Relaxed structures: CsTlO2

In CsTlO2, a fraction x of the Tl atoms was replaced by Ga. Every composition used one cell of 12 atoms with 3 of these sites, and the atoms and the lattice relaxed.

CsTlO2 (C2/m), relaxed in HSE06 (VASP):
{"group": "C2/m", "cell": {"a": 6.121, "b": 3.532, "c": 7.01, "beta": 106.96}, "sites": [["Cs", "2a", 0, 0, 0], ["O", "4i", 0.223, 0, 0.6694], ["Tl", "2d", 0, 0.5, 0.5]]}

CsTlO2 (started in C2/m), relaxed in PBEsol (VASP):
{"group": "R-3m", "cell": {"a": 3.54, "c": 19.901}, "sites": [["Cs", "3a", 0, 0, 0], ["O", "6c", 0, 0, 0.2246], ["Tl", "3b", 0, 0, 0.5]]}

CsTlO2 (started in C2/m), relaxed in r2SCAN (VASP):
{"group": "R-3m", "cell": {"a": 3.558, "c": 20.143}, "sites": [["Cs", "3a", 0, 0, 0], ["O", "6c", 0, 0, 0.2238], ["Tl", "3b", 0, 0, 0.5]]}

CsTlO2 (C2/m), relaxed in rMS-RPBEl (VASP):
{"group": "C2/m", "cell": {"a": 6.256, "b": 3.613, "c": 7.109, "beta": 107.04}, "sites": [["Cs", "2a", 0, 0, 0], ["O", "4i", 0.2238, 0, 0.6711], ["Tl", "2d", 0, 0.5, 0.5]]}

Cs3Tl2GaO6 (C2/m), relaxed in HSE06 (VASP):
{"group": "C2/m", "cell": {"a": 5.915, "b": 10.27, "c": 6.946, "beta": 106.35}, "sites": [["Cs", "2b", 0, 0.5, 0], ["Cs", "4g", 0, 0.1672, 0], ["Ga", "2c", 0, 0, 0.5], ["O", "4i", 0.2493, 0, 0.3359], ["O", "8j", 0.2068, 0.1518, 0.6613], ["Tl", "4h", 0, 0.3336, 0.5]]}

Cs3Tl2GaO6 (C2/m), relaxed in PBEsol (VASP):
{"group": "C2/m", "cell": {"a": 5.925, "b": 10.275, "c": 6.888, "beta": 106.53}, "sites": [["Cs", "2b", 0, 0.5, 0], ["Cs", "4g", 0, 0.1679, 0], ["Ga", "2c", 0, 0, 0.5], ["O", "4i", 0.2467, 0, 0.3321], ["O", "8j", 0.2066, 0.1509, 0.6647], ["Tl", "4h", 0, 0.3336, 0.5]]}

Cs3Tl2GaO6 (C2/m), relaxed in r2SCAN (VASP):
{"group": "C2/m", "cell": {"a": 5.952, "b": 10.33, "c": 6.962, "beta": 106.43}, "sites": [["Cs", "2b", 0, 0.5, 0], ["Cs", "4g", 0, 0.1676, 0], ["Ga", "2c", 0, 0, 0.5], ["O", "4i", 0.2467, 0, 0.3348], ["O", "8j", 0.2057, 0.1506, 0.6621], ["Tl", "4h", 0, 0.3336, 0.5]]}

Cs3Tl2GaO6 (C2/m), relaxed in rMS-RPBEl (VASP):
{"group": "C2/m", "cell": {"a": 6.026, "b": 10.484, "c": 7.028, "beta": 106.24}, "sites": [["Cs", "2b", 0, 0.5, 0], ["Cs", "4g", 0, 0.1675, 0], ["Ga", "2c", 0, 0, 0.5], ["O", "4i", 0.2461, 0, 0.3341], ["O", "8j", 0.2061, 0.1506, 0.6622], ["Tl", "4h", 0, 0.3338, 0.5]]}

Cs3TlGa2O6 (C2/m), relaxed in PBEsol (VASP):
{"group": "C2/m", "cell": {"a": 5.739, "b": 9.931, "c": 6.842, "beta": 106.22}, "sites": [["Cs", "2a", 0, 0, 0], ["Cs", "4g", 0, 0.3342, 0], ["Ga", "4h", 0, 0.1667, 0.5], ["O", "4i", 0.1912, 0, 0.6578], ["O", "8j", 0.2337, 0.3188, 0.6595], ["Tl", "2d", 0, 0.5, 0.5]]}

Cs3TlGa2O6 (C2/m), relaxed in r2SCAN (VASP):
{"group": "C2/m", "cell": {"a": 5.76, "b": 9.983, "c": 6.91, "beta": 106.06}, "sites": [["Cs", "2a", 0, 0, 0], ["Cs", "4g", 0, 0.3341, 0], ["Ga", "4h", 0, 0.1669, 0.5], ["O", "4i", 0.1904, 0, 0.6553], ["O", "8j", 0.2333, 0.3186, 0.6571], ["Tl", "2d", 0, 0.5, 0.5]]}

CsGaO2 (C2/m), relaxed in HSE06 (VASP):
{"group": "C2/m", "cell": {"a": 5.561, "b": 3.21, "c": 6.812, "beta": 105.8}, "sites": [["Cs", "2a", 0, 0, 0], ["Ga", "2d", 0, 0.5, 0.5], ["O", "4i", 0.2167, 0, 0.6502]]}

CsGaO2 (C2/m), relaxed in PBEsol (VASP):
{"group": "C2/m", "cell": {"a": 5.564, "b": 3.211, "c": 6.762, "beta": 105.93}, "sites": [["Cs", "2a", 0, 0, 0], ["Ga", "2d", 0, 0.5, 0.5], ["O", "4i", 0.2173, 0, 0.6522]]}

CsGaO2 (C2/m), relaxed in r2SCAN (VASP):
{"group": "C2/m", "cell": {"a": 5.587, "b": 3.224, "c": 6.831, "beta": 105.86}, "sites": [["Cs", "2a", 0, 0, 0], ["Ga", "2d", 0, 0.5, 0.5], ["O", "4i", 0.2166, 0, 0.6498]]}

CsGaO2 (C2/m), relaxed in rMS-RPBEl (VASP):
{"group": "C2/m", "cell": {"a": 5.653, "b": 3.254, "c": 6.882, "beta": 105.72}, "sites": [["Cs", "2a", 0, 0, 0], ["Ga", "2d", 0, 0.5, 0.5], ["O", "4i", 0.2159, 0, 0.6506]]}
